Relaxed structures: Pnma SrTa2O6(001) on I-42d ZnGeAs2(110)

1 cell of SrTa2O6(001) on 2 of ZnGeAs2(110), with [010] along [1-10]; the film is strained by +4.9% and +1.5% in the plane and −2.5% along its normal. The learned potential PET-MAD placed the film on the substrate, for up to three pairs of terminations. DFT then relaxed up to 6 Å on each side of the interface, with the rest of the substrate held and the rest of the film rigid, and the same atoms of each slab alone.

The interface (48 As, 24 Ge, 84 O, 14 Sr, 28 Ta and 24 Zn atoms), relaxed in r2SCAN+rVV10:
222
Lattice="4.6568 6.5018 0 -9.0777 6.5018 0 0 0 56" pbc="T T F"
As -5.522 3.976 6.713
As 1.345 3.976 6.713
As -3.226 7.156 6.946
As 3.641 7.156 6.946
Zn -0.749 3.065 7.485
Ge -5.356 6.154 7.509
Ge 1.511 6.154 7.509
Zn -2.96 9.567 7.485
Zn -4.604 3.311 8.934
Zn 2.263 3.311 8.934
Ge -9.039 6.493 9.043
Ge -2.172 6.493 9.043
As -2.263 4.05 9.084
As -6.753 7.349 9.059
As 0.114 7.349 9.059
As -4.473 10.552 9.084
As 1.192 4.051 11.047
As -1.019 10.553 11.047
Ge -1.115 3.236 11.071
Zn -5.63 6.501 11.081
Zn 1.238 6.501 11.081
As -3.323 7.297 11.067
As 3.544 7.297 11.067
Ge -3.326 9.738 11.071
Zn 0 0 13.065
Ge -4.539 3.251 13.065
Ge 2.328 3.251 13.065
As -2.241 4.062 13.063
Zn -2.21 6.502 13.065
As -6.777 7.317 13.068
As 0.09 7.317 13.068
As -4.452 10.563 13.063
Zn -1.105 3.251 15.064
As -5.672 4.066 15.062
As 1.195 4.066 15.062
Ge -5.644 6.502 15.064
Ge 1.223 6.502 15.064
As -3.347 7.312 15.067
As 3.521 7.312 15.067
Zn -3.316 9.753 15.064
Ge 0 0 17.064
Zn -4.539 3.251 17.064
Zn 2.328 3.251 17.064
As -2.239 4.066 17.066
Ge -2.21 6.502 17.064
As -6.78 7.312 17.061
As 0.087 7.312 17.061
As -4.449 10.568 17.066
As -1.133 0.815 19.061
Ge -1.105 3.251 19.063
As 1.192 4.062 19.066
Zn -5.644 6.502 19.063
Zn 1.223 6.502 19.063
As -3.344 7.317 19.061
Ge -3.316 9.753 19.063
As -1.018 10.563 19.066
Zn 0 0 21.063
Ge -4.539 3.251 21.063
Ge 2.328 3.251 21.063
As -2.241 4.062 21.06
Zn -2.21 6.502 21.063
As -6.777 7.317 21.065
As 0.09 7.317 21.065
As -4.452 10.563 21.06
Zn -1.105 3.251 23.062
As -5.672 4.066 23.059
As 1.195 4.066 23.059
Ge -5.644 6.502 23.062
Ge 1.223 6.502 23.062
As -3.347 7.312 23.064
As 3.521 7.312 23.064
Zn -3.316 9.753 23.062
Ge -2.217 6.442 25.025
As -4.438 10.586 25.041
Ge 0.013 0.016 25.063
Zn 2.344 3.282 25.06
As -2.274 4.007 25.072
As -6.756 7.339 25.102
As 0.07 7.286 25.054
Zn 0.075 9.72 25.065
As 1.146 4.168 27.017
As -3.287 7.326 27.018
Ge -3.339 9.766 27.048
As -1.114 0.807 27.083
Ge -1.094 3.282 27.085
Zn -5.556 6.417 27.073
Zn 1.189 6.65 27.14
As -0.991 10.527 27.074
Zn -1.564 6.547 28.506
Ge -6.946 9.444 28.809
As -6.961 7.045 29.018
Zn -4.596 12.533 28.971
As -2.062 4.233 29.114
As -4.557 10.06 29.138
As 0.414 7.691 29.23
Ge -4.562 3.597 29.27
O 1.026 2.963 30.412
O 3.382 6.308 30.615
O -6.256 7.38 30.765
O 0.607 5.552 31.232
Ta -0.448 4.086 31.438
O -3.153 11.232 31.404
Ta 1.89 7.259 31.564
O -1.778 2.347 31.747
Sr -2.087 7.652 31.707
Sr -5.511 5.076 31.99
Ta -7.177 8.536 32.033
O -5.874 10.203 31.954
Ta -4.753 11.743 32.047
O -1.757 5.14 32.421
O -8.409 7.176 32.478
O 0.292 7.977 32.494
O 0.552 3.324 32.914
O 2.624 6.328 33.05
O -3.883 6.634 33.21
O -1.806 9.536 33.263
O -6.202 8.324 33.716
O -3.818 3.843 33.841
O -4.314 11.244 33.938
Ta -2.633 5.226 34.213
Sr -0.829 1.687 34.295
Ta -0.244 8.557 34.3
O -6.233 5.57 34.395
O -1.339 7.012 34.531
Sr 2.276 4.406 34.656
Ta -4.926 7.345 34.75
Ta -2.689 10.583 34.699
O -1.41 4.181 35.248
O 1.318 7.974 35.245
O -3.8 8.767 35.171
O -3.698 5.986 35.694
O -1.154 9.566 35.728
O 0.816 2.724 36.004
O 3.414 6.34 36.006
O -5.969 7.41 36.447
O 0.748 5.506 36.525
O -3.212 11.229 36.49
Ta -0.403 4.116 36.987
Ta 1.874 7.317 37.033
Sr -2.228 7.632 37.044
O -5.876 10.278 37.096
O -1.715 2.322 37.37
Sr -5.358 4.968 37.416
Ta -4.803 11.783 37.43
Ta -7.184 8.482 37.475
O -8.342 7.098 37.938
O -1.62 5.193 38.014
O 0.279 7.878 37.967
O 0.672 3.377 38.458
O 2.73 6.263 38.457
O -3.868 6.626 38.736
O -1.809 9.515 38.737
O -6.154 8.445 39.181
O -4.262 11.126 39.228
O -3.8 3.844 39.255
Ta -2.648 5.23 39.72
Sr -0.818 1.714 39.778
O -6.252 5.574 39.824
Ta -0.265 8.532 39.765
O -1.338 7.029 40.103
Sr 2.31 4.378 40.152
Ta -4.937 7.371 40.208
Ta -2.664 10.572 40.162
O 1.328 7.979 40.705
O -3.791 8.759 40.68
O -1.436 4.156 40.75
O -3.724 5.976 41.191
O -1.125 9.591 41.189
O 0.816 2.724 41.472
O 3.414 6.34 41.475
O -5.969 7.41 41.916
O 0.748 5.506 41.994
O -3.212 11.229 41.959
Ta -0.403 4.116 42.456
Ta 1.874 7.317 42.502
Sr -2.228 7.632 42.513
O -5.876 10.278 42.565
O -1.715 2.322 42.839
Sr -5.358 4.968 42.885
Ta -7.184 8.482 42.944
Ta -4.803 11.783 42.899
O -8.342 7.098 43.407
O 0.279 7.878 43.436
O -1.62 5.193 43.483
O 0.672 3.377 43.926
O 2.73 6.263 43.926
O -3.895 6.59 44.223
O -1.772 9.575 44.219
O -6.142 8.407 44.652
O -4.216 11.142 44.687
O -3.749 3.806 44.779
Ta -2.61 5.246 45.203
Ta -0.236 8.55 45.233
Sr -0.956 1.788 45.291
O -6.213 5.559 45.538
O -1.352 7.036 45.488
Sr 2.056 4.533 45.643
Ta -4.92 7.396 45.708
Ta -2.709 10.521 45.676
O -3.714 8.759 46.056
O -1.33 4.277 46.211
O 1.257 7.859 46.192
O 0.93 2.552 46.718
O -3.63 5.996 46.703
O 3.513 6.225 46.733
O -1.093 9.523 46.706
O -5.698 7.498 47.538
O -3.182 11.02 47.55
O 0.657 5.558 47.63
Sr -1.823 7.362 47.94
O -1.687 2.35 48.014
Sr -5.433 5.054 48.029
Ta -0.62 4.086 48.113
Ta 1.73 7.353 48.107
O -5.861 10.253 48.107
Ta -7.281 8.557 48.219
Ta -4.889 11.907 48.197
O -8.099 6.911 48.706
O -1.794 5.124 48.98
O 0.324 8.068 48.959
O 0.708 3.219 49.281
O 2.911 6.314 49.298

The strained slab of Pnma SrTa2O6(001) alone (84 O, 14 Sr and 28 Ta atoms), relaxed in r2SCAN+rVV10:
126
Lattice="4.6568 6.5018 0 -9.0777 6.5018 0 0 0 32" pbc="T T F"
O 0.804 2.868 6.673
O 3.253 6.277 6.661
O -5.794 7.47 6.998
O -3.241 11.046 7.021
O 0.531 5.68 7.244
Ta -0.299 4.027 7.725
Ta 1.962 7.183 7.747
O -1.729 2.358 7.812
Sr -2.155 7.556 7.92
Ta -6.962 8.51 7.864
Ta -4.652 11.751 7.867
Sr -5.728 5.217 8.033
O -5.891 10.249 7.95
O -8.246 7.048 8.347
O -1.857 5.107 8.437
O 0.268 8.066 8.424
O 0.571 3.534 9.224
O 2.655 6.387 9.214
O -3.943 6.606 9.258
O -1.823 9.575 9.257
O -6.261 8.328 9.762
O -4.189 11.246 9.778
O -3.863 3.839 9.897
Sr -0.57 1.575 10.341
Ta -2.654 5.204 10.254
Ta -0.212 8.578 10.288
O -1.36 7.031 10.44
O -6.234 5.573 10.456
Sr 2.433 4.327 10.687
Ta -2.688 10.554 10.732
Ta -4.973 7.354 10.763
O -3.838 8.804 11.171
O -1.438 4.185 11.31
O 1.298 7.961 11.273
O -3.691 6.013 11.73
O -1.157 9.534 11.734
O 0.826 2.723 12.039
O 3.424 6.339 12.041
O -5.959 7.409 12.482
O -3.202 11.229 12.526
O 0.758 5.505 12.56
Ta -0.393 4.115 13.023
Ta 1.884 7.316 13.068
Sr -2.218 7.631 13.079
O -5.866 10.277 13.131
O -1.705 2.322 13.405
Sr -5.348 4.967 13.451
Ta -7.174 8.481 13.51
Ta -4.793 11.782 13.465
O -1.61 5.192 14.049
O -8.332 7.097 13.974
O 0.289 7.877 14.002
O 0.682 3.376 14.493
O 2.74 6.262 14.492
O -3.858 6.625 14.771
O -1.799 9.514 14.773
O -6.144 8.444 15.216
O -3.791 3.843 15.29
O -4.252 11.125 15.264
Sr -0.808 1.713 15.813
Ta -2.638 5.229 15.755
Ta -0.255 8.531 15.801
O -6.242 5.573 15.86
O -1.328 7.028 16.138
Sr 2.32 4.378 16.187
Ta -4.927 7.37 16.244
Ta -2.655 10.571 16.197
O 1.338 7.979 16.74
O -3.781 8.758 16.715
O -1.426 4.155 16.785
O -3.714 5.976 17.227
O -1.115 9.59 17.225
O 0.826 2.723 17.508
O 3.424 6.339 17.51
O 0.758 5.505 18.029
O -5.959 7.409 17.951
O -3.202 11.229 17.994
Ta -0.393 4.115 18.491
Ta 1.884 7.316 18.537
Sr -2.218 7.631 18.548
O -5.866 10.277 18.6
O -1.705 2.322 18.874
Sr -5.348 4.967 18.92
Ta -4.793 11.782 18.934
Ta -7.174 8.481 18.979
O -8.332 7.097 19.442
O -1.61 5.192 19.518
O 0.289 7.877 19.471
O 0.682 3.376 19.962
O 2.74 6.262 19.961
O -3.885 6.589 20.258
O -1.762 9.574 20.254
O -6.132 8.406 20.687
O -4.206 11.141 20.722
O -3.739 3.805 20.815
Ta -2.6 5.245 21.238
Sr -0.946 1.787 21.326
Ta -0.226 8.549 21.268
O -1.342 7.035 21.523
O -6.203 5.558 21.573
Sr 2.066 4.532 21.678
Ta -4.91 7.395 21.743
Ta -2.7 10.52 21.711
O -3.704 8.758 22.091
O -1.32 4.276 22.246
O 1.267 7.858 22.228
O -3.62 5.995 22.738
O -1.083 9.522 22.741
O 0.94 2.551 22.753
O 3.523 6.224 22.768
O -5.688 7.497 23.574
O -3.172 11.019 23.585
O 0.667 5.557 23.665
O -1.677 2.349 24.05
Sr -1.813 7.362 23.976
Ta -0.61 4.085 24.149
Sr -5.423 5.053 24.064
Ta 1.74 7.352 24.142
O -5.851 10.252 24.142
Ta -4.879 11.906 24.232
Ta -7.271 8.556 24.255
O -8.089 6.91 24.741
O -1.784 5.123 25.016
O 0.334 8.067 24.994
O 0.718 3.219 25.316
O 2.921 6.313 25.333
